Relaxed surfaces of HfTi3Ru4 (Im-3m)

Miller indices refer to the conventional cell with roughly a = 6.2 Å. A slab's termination, or an adsorbate's site, needn't be the most stable one. Unless it was free, the lattice is the bulk crystal's, which may come from another functional.

A (110) slab (2 Hf, 8 Ru and 6 Ti atoms), relaxed in RPBE with the first 8 atoms held:
16
Lattice="5.453 0 0 -1.8177 5.1412 0 0 0 21.6786" pbc="T T F"
Hf 1.818 2.571 6.16
Ti 0 0 6.346
Ru 2.727 0 6.448
Ru -0.909 2.571 6.448
Ru 0.909 1.285 8.476
Ti 3.635 1.285 8.476
Ti 0 3.856 8.476
Ru 2.727 3.856 8.476
Hf 0 0 10.728
Ru 2.727 0 10.729
Ru -0.909 2.571 10.729
Ti 1.818 2.571 10.758
Ru 0.938 1.327 12.83
Ru 2.697 3.814 12.83
Ti 3.62 1.296 12.905
Ti 0.016 3.845 12.905

A (110) slab (2 Hf, 8 Ru and 6 Ti atoms), relaxed in RPBE with the first 8 atoms held:
16
Lattice="5.453 0 0 -1.8177 5.1412 0 0 0 21.6786" pbc="T T F"
Ti 3.615 1.3 6.302
Ti 0.021 3.841 6.302
Ru 0.94 1.329 6.38
Ru 2.696 3.812 6.38
Hf 0 0 8.476
Ru 2.727 0 8.476
Ru -0.909 2.571 8.476
Ti 1.818 2.571 8.476
Ru 0.917 1.297 10.718
Ru 2.718 3.845 10.718
Ti 3.612 1.302 10.751
Ti 0.023 3.839 10.751
Ti 0 0 12.844
Ru 2.727 0 12.763
Ru -0.909 2.571 12.763
Hf 1.818 2.571 13.059

A (110) slab with CO added as an adsorbate (1 C, 2 Hf, 1 O, 8 Ru and 6 Ti atoms), relaxed in RPBE with the first 8 atoms held:
18
Lattice="5.453 0 0 -1.8177 5.1412 0 0 0 21.6786" pbc="T T F"
Ti 3.615 1.3 6.302
Ti 0.021 3.841 6.302
Ru 0.94 1.329 6.38
Ru 2.696 3.812 6.38
Hf 0 0 8.476
Ru 2.727 0 8.476
Ru -0.909 2.571 8.476
Ti 1.818 2.571 8.476
Ti 3.627 1.329 10.72
Ti 0.009 3.813 10.72
Ru 0.965 1.26 10.753
Ru 2.671 3.881 10.753
Ru -0.909 2.57 12.713
Ti 5.452 0 12.862
Ru 0.909 5.14 12.949
Hf 1.818 2.57 13.092
C 0.899 5.138 14.839
O 0.892 5.137 16.013

A (110) slab with CO added as an adsorbate (1 C, 2 Hf, 1 O, 8 Ru and 6 Ti atoms), relaxed in RPBE with the first 8 atoms held:
18
Lattice="5.453 0 0 -1.8177 5.1412 0 0 0 21.6786" pbc="T T F"
Hf 1.818 2.571 6.16
Ti 0 0 6.346
Ru 2.727 0 6.448
Ru -0.909 2.571 6.448
Ru 0.909 1.285 8.476
Ti 3.635 1.285 8.476
Ti 0 3.856 8.476
Ru 2.727 3.856 8.476
Hf 0.011 0.014 10.718
Ti 1.802 2.546 10.724
Ru 4.498 2.583 10.763
Ru 0.937 5.101 10.763
Ru 0.978 1.38 12.789
Ti 3.624 1.331 12.945
Ti 0.05 3.859 12.945
Ru 2.754 3.891 12.995
C 2.899 4.078 14.871
O 2.984 4.185 16.035
